Relaxed structures: amorphous Al37Zr35La28 oxide

A learned potential made each cell by melting and quenching, and DFT then relaxed it at 0 K.

A cell of the glass, with its volume free (Al14La10O62Zr13), relaxed in r2SCAN+rVV10:
99
Lattice="10.7897 0 0 0 10.7897 0 0 0 10.7897" pbc="T T T"
O 10.172 0.227 0.083
O 5.621 1.867 0.075
Zr 2.051 4.159 0.08
O 6.829 4.252 0.1
O 7.454 9.739 0.11
O 8.156 6.727 0.301
O 5.234 7.606 0.673
O 1.84 8.093 0.687
O 9.689 4.606 0.818
O 3.294 2.504 0.913
Al 3.458 7.328 0.927
Zr 0.866 9.976 0.946
O 7.988 1.26 1.031
O 3.089 5.588 1.143
O 5.264 10.238 1.221
La 9.932 2.424 1.431
La 10.426 6.741 1.473
O 2.768 0.01 1.658
O 1.431 3.688 2.188
Zr 7.282 10.583 2.217
La 6.042 3.406 2.274
O 8.342 8.901 2.358
O 0.613 0.97 2.657
Zr 2.492 1.926 2.706
O 3.436 7.895 2.678
O 0.337 8.836 2.671
O 5.029 5.41 2.824
La 6.622 7.119 2.765
Zr 4.178 9.757 3.011
O 8.422 3.308 3.239
O 1.185 6.219 3.177
Zr 3.017 5.152 3.339
O 6.523 1.409 3.485
O 8.991 6.736 3.484
O 8.946 0.331 3.63
O 3.758 3.256 3.61
O 6.02 9.354 3.568
O 3.948 0.799 3.974
Zr 9.38 8.809 4.121
Zr 1.603 7.987 4.188
Al 8.208 1.855 4.328
Al 0.004 0.828 4.362
La 10.092 4.937 4.536
O 2.956 9.409 4.739
O 6.062 3.809 4.904
O 1.75 1.384 5.003
O 6.037 6.848 5.039
O 0.16 9.988 4.99
O 9.905 2.217 5.098
O 1.676 4.349 5.074
O 3.054 6.596 5.131
Zr 5.358 1.96 5.21
O 0.069 7.475 5.347
Al 3.036 0.126 5.646
Al 6.344 5.246 5.816
O 8.386 9.142 5.794
O 7.335 1.553 5.942
Al 2.089 2.871 5.879
Al 4.548 7.06 5.935
O 8.033 5.181 6.206
O 4.728 0.345 6.362
O 3.785 2.889 6.432
O 10.447 4.982 6.947
O 5.027 5.694 7.017
O 4.44 8.428 7.005
La 6.603 9.803 7.04
La 10.467 9.365 7.207
O 2.176 10.553 7.216
La 1.787 5.531 7.346
La 9.125 2.666 7.374
O 1.38 2.946 7.479
Al 9.001 5.772 7.529
O 10.437 0.858 7.88
O 9.148 7.414 8.009
O 1.468 7.96 8.123
Al 4.078 3.066 8.182
Zr 3.21 9.205 8.377
O 5.762 3.414 8.461
O 8.482 10.046 8.676
Zr 1.325 1.346 8.786
O 8.462 4.809 8.877
O 3.436 1.659 8.993
O 3.279 4.402 9.102
O 6.494 8.016 9.12
O 8.052 1.887 9.328
La 5.31 5.914 9.358
O 4.789 10.012 9.441
O 3.338 7.42 9.689
Zr 8.494 8.221 9.71
Al 6.637 2.794 9.827
Al 1.374 7.481 9.852
O 2.044 10.421 9.944
O 1.022 5.752 9.981
Al 8.47 0.371 10.197
O 0.817 2.626 10.274
O 10.525 8.347 10.34
Al 8.374 5.049 10.588
Al 5.805 9.052 10.562
Zr 4.008 0.761 10.775

A cell of the glass, with its volume free (Al13La11O62Zr13), relaxed in r2SCAN+rVV10:
99
Lattice="10.966 0 0 0 10.966 0 0 0 10.966" pbc="T T T"
Zr 9.658 6.317 0.073
O 7.486 6.667 0.141
O 0.574 6.879 0.076
O 10.185 10.579 0.057
O 7.914 3.981 0.258
Al 4.734 10.529 0.517
Zr 1.527 3.826 0.693
O 0.998 1.824 0.828
O 3.549 3.104 0.859
O 6.12 9.46 0.962
O 2.37 5.596 1.391
O 2.209 8.392 1.52
Zr 6.032 7.151 1.608
O 10.009 8.188 1.648
Al 10.297 9.908 1.657
O 3.831 10.712 2.003
O 7.536 1.849 2.132
O 10.102 5.723 2.06
Zr 0.76 7.058 2.135
O 8.691 10.273 2.329
Al 6.994 9.822 2.425
O 0.806 10.516 2.499
Al 0.992 1.593 2.64
La 8.587 4.002 2.618
O 6.895 5.6 2.596
Al 2.49 9.741 2.593
O 1.249 3.463 2.802
La 5.102 2.085 2.893
Al 3.273 5.42 2.896
O 4.563 6.589 2.921
O 6.836 8.289 3.229
O 10.3 1.568 3.382
O 6.454 10.928 3.673
Zr 8.499 0.835 3.751
O 4.131 4.171 3.801
O 1.785 5.971 3.817
O 2.192 1.201 3.939
O 0.277 7.95 4.004
O 6.764 3.541 4.21
Al 0.945 4.431 4.228
O 2.716 8.957 4.221
La 8.961 7.878 4.322
Zr 5.839 5.472 4.381
O 10.21 4.271 4.615
Al 1.725 7.596 5.017
O 9.219 10.2 4.999
La 0.702 10.557 5.12
O 7.689 6.126 5.152
O 5.221 1.654 5.338
La 5.066 9.519 5.28
O 8.508 1.798 5.598
O 5.064 7.051 5.574
O 1.467 3.883 5.848
La 3.061 2.03 6.017
Zr 6.716 2.746 6.213
Zr 10.29 3.055 6.247
O 2.437 6.444 6.202
O 1.007 8.615 6.386
O 3.158 10.732 6.429
O 5.959 4.635 6.568
O 0.364 1.364 6.659
Al 3.933 7.002 6.884
O 9.432 7.26 6.862
O 6.659 9.338 6.93
O 8.539 3.932 6.957
Zr 8.006 5.828 7.112
La 8.233 10.898 7.216
Zr 1.962 4.865 7.743
O 4.172 8.52 7.687
O 3.849 3.505 7.788
O 6.775 1.709 7.921
O 0.073 3.952 7.97
Zr 10.95 8.083 8.017
Al 5.143 4.784 8.162
O 3.829 5.962 8.309
Zr 3.12 10.132 8.349
O 10.129 10.083 8.343
O 1.098 6.494 8.526
O 6.506 6.097 8.568
O 2.899 1.112 9.049
O 1.527 9.305 9.112
O 8.806 5.291 9.206
O 9.479 2.161 9.268
Al 9.867 3.875 9.3
La 6.2 8.441 9.288
La 0.491 0.961 9.543
O 7.7 10.287 9.626
O 2.231 3.898 9.704
O 5.712 3.969 9.679
O 9.469 7.938 9.671
Zr 3.985 2.676 9.935
Al 9.293 9.645 9.868
O 4.222 9.675 10.045
Al 7.133 5.154 10.116
La 2.72 7.352 10.361
La 7.481 1.749 10.519
O 10.675 4.337 10.787
O 5.213 1.189 10.949
O 4.913 7.048 10.937

A cell of the glass, with its volume free (Al14La10O62Zr13), relaxed in r2SCAN+rVV10:
99
Lattice="10.9426 0 0 0 10.9426 0 0 0 10.9426" pbc="T T T"
O 6.023 7.069 0.069
O 3.217 6.672 0.202
O 0.355 1.626 0.292
O 4.69 9.438 0.518
Al 8.49 10.071 0.521
O 0.623 7.488 0.675
Al 2.92 4.862 0.802
Al 6.337 8.633 0.84
O 6.49 2.08 0.891
O 4.713 4.394 0.949
O 2.42 2.966 1.04
O 0.977 4.92 1.012
O 8.167 8.514 1.315
O 2.692 10.802 1.442
O 9.492 3.179 1.734
O 7.493 4.885 1.667
La 0.433 10.15 1.715
O 8.803 0.252 1.815
La 4.366 2.248 2.118
Zr 0.652 2.911 2.124
O 9.877 6.419 2.244
Zr 7.854 1.894 2.356
Zr 3.875 9.364 2.36
Zr 1.052 6.452 2.543
O 2.882 5.431 2.575
La 5.493 5.851 2.586
O 5.722 8.404 2.577
Al 8.881 7.768 2.742
O 2.317 8.22 2.69
Zr 9.028 4.688 3.017
O 0.083 1.252 3.166
O 6.268 1.23 3.511
O 0.161 4.367 3.499
O 10.02 8.859 3.492
O 2.351 2.354 3.6
O 7.778 6.896 3.832
O 4.992 3.906 3.856
O 8.03 3.281 4.034
O 4.169 10.31 4.095
Al 1.4 1.049 4.34
O 1.227 10.24 4.313
O 1.261 6.575 4.641
Al 5.538 0.247 4.75
La 2.784 4.491 4.729
O 4.807 6.869 4.808
Al 10.66 9.543 4.976
Zr 6.552 7.904 5.143
La 2.756 8.41 5.195
O 6.757 10.025 5.261
La 6.321 3.386 5.794
O 4.851 1.316 5.996
O 9.641 10.481 6.041
O 1.549 1.455 6.057
O 0.513 8.55 6.246
O 6.68 6.05 6.431
O 9.843 5.521 6.482
O 4.364 4.616 6.565
Al 8.003 10.107 6.566
O 7.999 8.32 6.653
O 1.42 4.667 6.766
Al 4.856 6.39 6.772
La 10.679 3.041 6.935
Zr 0.619 6.598 6.906
O 2.94 6.754 6.865
O 5.202 8.236 6.865
O 8.4 2.897 6.977
O 2.88 9.943 7.048
Zr 3.215 1.074 7.216
Zr 8.445 6.468 7.53
O 7.518 0.147 7.914
Al 4.278 9.246 7.89
O 2.914 2.836 8.081
Zr 2.97 4.941 8.148
Al 8.146 1.757 8.266
O 10.111 7.428 8.311
La 0.191 9.961 8.252
O 10.12 1.196 8.418
O 6.355 2.484 8.72
O 4.809 5.988 8.681
O 4.701 10.787 8.672
O 2.018 0.673 9.037
O 1.455 6.479 8.982
O 0.32 3.639 9.243
O 8.262 5.489 9.26
O 3.719 8.436 9.333
Zr 6.096 0.932 9.941
Zr 1.881 2.579 9.978
O 2.93 4.345 10.032
O 8.314 1.798 10.08
Al 4.571 7.057 10.064
Al 9.944 1.204 10.201
O 1.536 9.346 10.217
Al 1.896 7.6 10.348
Zr 3.257 10.451 10.344
La 6.582 4.325 10.449
La 10.392 5.702 10.382
O 9.899 10.348 10.479
O 4.216 1.348 10.665
O 6.93 10.093 10.748

A cell of the glass, with its volume free (Al14La10O62Zr13), relaxed in r2SCAN+rVV10:
99
Lattice="10.8494 0 0 0 10.8494 0 0 0 10.8494" pbc="T T T"
O 10.759 7.756 0.011
O 8.852 3.351 0.061
O 2.881 4.849 0.062
Al 2.049 9.856 0.164
Zr 7.152 9.14 0.42
O 2.619 8.2 0.522
O 0.853 2.384 0.587
Al 10.472 3.551 0.677
La 5.836 5.171 0.737
O 6.609 2.711 1.172
O 1.06 10.277 1.535
La 4.891 0.856 1.684
O 6.424 7.385 1.697
O 3.399 2.841 1.801
Al 2.627 4.602 1.824
O 1.624 6.15 1.931
O 8.837 8.729 1.993
O 6.68 10.141 2.035
O 8.945 1.264 2.085
Al 8.208 2.967 2.091
O 10.029 3.641 2.402
O 7.68 4.997 2.432
O 4.226 5.22 2.389
La 3.984 7.687 2.642
La 0.38 8.303 2.552
La 0.71 1.396 2.809
Zr 8.012 7.103 3.021
O 4.065 9.997 3.038
Zr 8.388 10.512 3.077
O 1.874 3.971 3.471
O 9.901 6.45 3.501
O 5 1.87 3.767
O 7.645 2.801 3.842
Zr 3.976 3.579 3.889
O 10.321 10.397 3.921
Zr 10.788 4.559 4.109
Al 7.425 4.55 4.201
O 2.309 8.472 4.204
O 7.02 0.244 4.471
O 2.217 0.836 4.624
O 5.676 4.474 4.551
Al 6.427 1.875 4.742
O 3.458 6.17 4.671
O 7.198 6.333 4.695
O 8.272 8.721 4.723
Zr 3.421 10.195 4.914
O 10.757 2.701 4.964
O 5.3 8.275 4.976
O 8.97 4.574 5.186
Zr 5.245 6.272 5.645
O 0.119 8.019 5.7
O 3.817 2.957 5.81
Zr 6.636 9.606 5.842
Zr 2.129 7.294 5.881
Zr 10.149 9.836 5.88
O 0.905 5.474 6.056
O 4.947 10.677 6.244
O 6.507 2.407 6.398
La 9.045 6.673 6.35
La 1.721 2.406 6.491
O 8.437 10.768 6.544
La 8.987 2.577 6.732
O 2.411 9.276 6.769
O 0.33 0.352 6.924
O 3.784 6.845 7.071
Al 4.935 2.983 7.229
O 5.321 4.716 7.166
O 6.69 6.864 7.307
O 8.244 4.731 7.785
Al 0.69 5.199 7.844
O 9.706 9.031 7.915
Al 1.582 10.396 7.879
O 0.148 3.545 7.989
O 6.835 9.35 7.969
O 2.656 0.898 8.167
O 3.292 3.787 8.191
Al 6.554 5.23 8.26
Al 3.743 5.531 8.303
Al 8.391 10.311 8.344
O 10.232 6.257 8.39
O 2.007 6.062 8.695
O 8.388 1.239 8.76
O 5.33 2.106 8.826
La 4.776 10.629 8.781
Al 6.307 7.649 8.88
O 5.175 6.136 9.273
O 1.053 9.751 9.462
Al 10.287 8.878 9.612
O 6.853 4.202 9.684
Zr 8.987 5.25 9.654
O 7.696 6.829 9.846
Zr 7.126 2.137 10.041
La 2.688 2.544 10.101
O 5.572 8.664 10.11
O 8.755 9.692 10.083
O 6.391 0.282 10.528
O 3.345 0.17 10.75
O 10.798 5.053 10.71
Zr 1.539 6.506 10.723

A cell of the glass, with its volume free (Al13La11O62Zr13), relaxed in r2SCAN+rVV10:
99
Lattice="11.0574 0 0 0 11.0574 0 0 0 11.0574" pbc="T T T"
La 1.721 1.617 0.056
Zr 5.106 2.01 0.139
Zr 7.515 4.621 0.143
La 9.536 10.734 0.306
O 3.627 3.176 0.566
O 3.867 0.483 0.693
O 8.629 6.388 0.735
Zr 10.567 7.218 0.681
O 5.523 7.412 0.75
O 1.084 8.59 0.742
La 2.499 5.22 1.058
Zr 7.286 8.12 1.083
O 10.613 1.651 1.163
O 7.236 10.128 1.173
O 6.249 4.654 1.789
O 6.208 1.804 1.897
O 1.683 0.022 2.045
O 9.598 8.671 2.02
O 8.409 3.604 2.1
O 0.186 5.974 2.054
Al 1.618 9.333 2.196
Al 9.518 2.249 2.385
Al 3.584 11.041 2.394
Al 6.837 0.134 2.548
O 8.517 0.856 2.728
O 3.263 9.171 2.697
O 3.782 6.469 2.795
Al 6.635 3.197 2.911
O 7.181 7.304 2.962
O 5.183 10.789 3.045
Zr 5.623 5.927 3.305
O 2.185 4.116 3.382
La 9.326 5.48 3.355
Al 10.078 8.906 3.714
O 3.2 1.191 3.839
O 0.762 9.171 3.751
O 5.132 3.843 3.898
Al 3.582 7.912 3.926
O 10.231 2.535 4.022
La 0.797 0.709 4.235
O 7.151 10.534 4.332
O 7.358 2.688 4.548
Al 1.761 5.397 4.53
O 2.087 7.112 4.605
O 7.154 5.487 4.728
O 9.63 7.5 4.734
O 9.742 10.324 4.667
Zr 3.408 3.094 4.752
O 5.092 7.388 4.841
O 0.053 5.223 4.975
Zr 8.499 0.882 5.07
La 7.361 8.336 5.185
La 5.024 0.07 5.328
O 3.403 9.155 5.439
Al 7.318 4.061 5.719
O 2.774 4.723 5.843
O 1.451 2.3 5.873
Zr 1.435 8.631 5.865
Zr 10.828 3.412 6.096
O 9.006 4.398 6.204
O 10.035 1.406 6.403
O 4.267 2.036 6.386
O 1.205 10.555 6.487
O 7.34 0.761 6.734
Zr 9.904 6.417 6.742
O 5.843 9.366 6.732
Zr 4.481 7.878 6.977
O 0.087 7.909 7.194
O 6.718 3.812 7.331
O 8.38 7.826 7.298
O 0.31 5.036 7.497
O 4.896 6.005 7.479
O 2.53 7.728 7.494
Zr 0.726 0.983 7.795
Al 4.082 2.064 8.139
La 2.638 5.223 8.221
O 10.714 2.763 8.282
Al 5.704 4.719 8.399
La 8.208 2.23 8.468
O 2.418 1.666 8.586
O 4.314 3.694 8.727
O 9.346 6.057 8.762
La 6.425 10.17 8.873
O 4.829 8.353 8.995
Al 8.737 7.694 9.055
O 5.099 1.068 9.201
La 1.26 8.604 9.376
Zr 10.732 4.549 9.476
O 0.5 11.006 9.535
O 8.27 0.339 9.68
O 6.269 5.677 9.799
O 7.449 8.336 10.038
O 10.03 8.517 10.012
O 3.436 6.286 10.202
O 0.6 6.36 10.233
Al 5.043 7.013 10.166
O 6.657 3.064 10.28
O 9.149 3.785 10.358
O 1.28 3.852 10.439

A cell of the glass, with its volume free (Al14La10O62Zr13), relaxed in r2SCAN+rVV10:
99
Lattice="10.93 0 0 0 10.93 0 0 0 10.93" pbc="T T T"
O 10.664 6.155 0.079
La 6.04 2.638 0.25
La 9.902 8.39 0.167
O 1.416 1.808 0.253
O 3.353 7.031 0.42
O 5.93 7.616 0.478
O 2.008 4.736 0.791
Zr 7.204 5.766 0.876
Al 0.072 1.012 1.067
O 3.98 2.968 1.125
O 7.925 3.953 1.211
O 7.604 1.007 1.412
O 3.848 9.187 1.524
O 10.108 2.35 1.612
Al 4.647 7.311 1.593
Zr 6.436 10.32 1.586
La 3.054 0.838 1.836
La 10.759 4.58 1.835
O 8.704 6.581 2.007
O 0.839 10.755 2.1
O 5.672 5.936 2.32
O 6.825 8.815 2.785
O 9.708 8.915 2.762
Zr 8.493 2.271 2.922
La 3.405 4.421 2.946
O 5.197 0.355 2.99
Al 8.291 7.932 3.05
Al 3.103 8.807 3.113
O 2.291 2.513 3.33
Al 0.275 9.607 3.288
O 4.128 7.423 3.374
O 1.474 8.231 3.43
O 1.261 5.373 3.693
O 6.877 3.077 3.75
O 9.837 3.628 3.868
O 2.903 10.321 3.948
O 8.933 0.779 4.089
Al 5.63 6.655 4.178
O 7.547 7.028 4.451
Al 1.368 6.859 4.618
O 5.189 5.055 4.785
O 0.39 10.486 4.831
Zr 4.571 0.158 4.953
La 0.936 2.61 5.223
La 9.363 5.412 5.216
Al 9.691 0.043 5.442
O 10.791 7.266 5.403
O 4.995 1.998 5.637
Zr 6.231 3.573 5.568
O 6.264 10.222 5.619
O 5.442 7.535 5.779
Al 1.973 10.268 5.762
O 2.643 0.965 6.05
O 2.528 6.708 5.977
O 8.992 9.456 5.977
O 3.559 9.448 6.147
Zr 7.32 8.29 6.19
O 2.712 3.764 6.273
O 8.153 3.727 6.433
O 10.106 1.326 6.597
O 0.048 4.484 6.678
O 8.551 7.013 7.134
Zr 3.904 7.786 7.215
O 1.108 9.54 7.158
Al 6.359 10.879 7.23
Al 8.808 2.323 7.307
Zr 10.411 8.265 7.273
Zr 1.834 5.185 7.441
O 7.537 1.134 7.531
Zr 3.777 2.385 7.48
O 5.557 3.706 7.555
O 4.787 0.402 7.811
O 6.876 9.38 8.038
O 0.188 6.748 8.347
O 5.515 6.677 8.295
O 1.976 2.111 8.467
O 2.729 6.804 8.546
Al 5.193 4.977 8.733
O 3.503 4.4 8.762
O 9.772 9.433 8.806
La 9.589 5.055 8.938
La 0.95 0.111 9.002
O 9.151 2.717 8.982
O 1.066 4.532 9.318
O 4.432 8.973 9.344
Al 4.395 0.084 9.526
O 4.226 2.014 9.603
Zr 6.511 8.031 9.588
La 8.331 0.333 9.714
O 8.042 6.705 10.082
Zr 2.532 3.206 10.273
O 5.998 4.774 10.285
Zr 1.662 6.36 10.327
O 2.876 10.621 10.352
O 1.368 8.443 10.533
Al 3.137 8.836 10.72
O 10.283 0.027 10.782
O 5.651 0.19 10.76
O 7.691 9.4 10.902
